Relaxed crystal structures

Cu2BeHfTe4 (P-42m), relaxed in HSE06:
{"group": "P-42m", "cell": {"a": 6.042, "c": 5.971}, "sites": [["Hf", "1a", 0, 0, 0], ["Cu", "2e", 0.5, 0, 0], ["Be", "1c", 0, 0, 0.5], ["Te", "4n", 0.2515, 0.2515, 0.2737]]}

Cu2BeZrTe4 (P-42m), relaxed in HSE06:
{"group": "P-42m", "cell": {"a": 6.057, "c": 5.966}, "sites": [["Zr", "1a", 0, 0, 0], ["Cu", "2e", 0.5, 0, 0], ["Be", "1c", 0, 0, 0.5], ["Te", "4n", 0.2519, 0.2519, 0.2741]]}

Cu2BeTiTe4 (P-42m), relaxed in HSE06:
{"group": "P-42m", "cell": {"a": 5.983, "c": 5.863}, "sites": [["Ti", "1a", 0, 0, 0], ["Cu", "2e", 0.5, 0, 0], ["Be", "1c", 0, 0, 0.5], ["Te", "4n", 0.2454, 0.2454, 0.2664]]}

Cu2BeHfTe4 (I-4), no spin, relaxed in HSE06:
{"group": "I-4", "cell": {"a": 6.007, "c": 12.12}, "sites": [["Cu", "2a", 0, 0, 0], ["Cu", "2c", 0, 0.5, 0.25], ["Hf", "2b", 0, 0, 0.5], ["Be", "2d", 0, 0.5, 0.75], ["Te", "8g", 0.272, 0.2472, 0.3653]]}

Ag2BeHfTe4 (P-42m), relaxed in HSE06:
{"group": "P-42m", "cell": {"a": 6.438, "c": 6.077}, "sites": [["Hf", "1a", 0, 0, 0], ["Ag", "2e", 0.5, 0, 0], ["Be", "1c", 0, 0, 0.5], ["Te", "4n", 0.2333, 0.2333, 0.2821]]}

BeAu2HfTe4 (P-42m), relaxed in HSE06:
{"group": "P-42m", "cell": {"a": 6.242, "c": 6.045}, "sites": [["Hf", "1a", 0, 0, 0], ["Au", "2e", 0.5, 0, 0], ["Be", "1c", 0, 0, 0.5], ["Te", "4n", 0.2421, 0.2421, 0.2839]]}

BeAl2SiAs4 (I-4), relaxed in HSE06:
{"group": "I-4", "cell": {"a": 5.516, "c": 10.954}, "sites": [["Al", "2a", 0, 0, 0], ["Al", "2c", 0, 0.5, 0.25], ["Si", "2b", 0, 0, 0.5], ["Be", "2d", 0, 0.5, 0.75], ["As", "8g", 0.2569, 0.2275, 0.3704]]}

BeHgSi2As4 (I-4), relaxed in HSE06:
{"group": "I-4", "cell": {"a": 5.583, "c": 10.931}, "sites": [["Hg", "2a", 0, 0, 0], ["Be", "2c", 0, 0.5, 0.25], ["Si", "2b", 0, 0, 0.5], ["Si", "2d", 0, 0.5, 0.75], ["As", "8g", 0.2255, 0.2386, 0.3645]]}

BeGa2GeAs4 (I-42m), relaxed in HSE06:
{"group": "I-42m", "cell": {"a": 5.535, "c": 11.124}, "sites": [["Be", "2a", 0, 0, 0], ["Ge", "2b", 0, 0, 0.5], ["Ga", "4d", 0, 0.5, 0.25], ["As", "8i", 0.2366, 0.2366, 0.1189]]}

ZnGa2GeAs4 (I-42m), relaxed in HSE06:
{"group": "I-42m", "cell": {"a": 5.692, "c": 11.283}, "sites": [["Zn", "2a", 0, 0, 0], ["Ge", "2b", 0, 0, 0.5], ["Ga", "4d", 0, 0.5, 0.25], ["As", "8i", 0.252, 0.252, 0.1244]]}

Cu2BeTiTe4 (P-42m), relaxed in HSEsol:
{"group": "P-42m", "cell": {"a": 5.878, "c": 5.787}, "sites": [["Ti", "1a", 0, 0, 0], ["Cu", "2e", 0.5, 0, 0], ["Be", "1c", 0, 0, 0.5], ["Te", "4n", 0.2492, 0.2492, 0.2672]]}
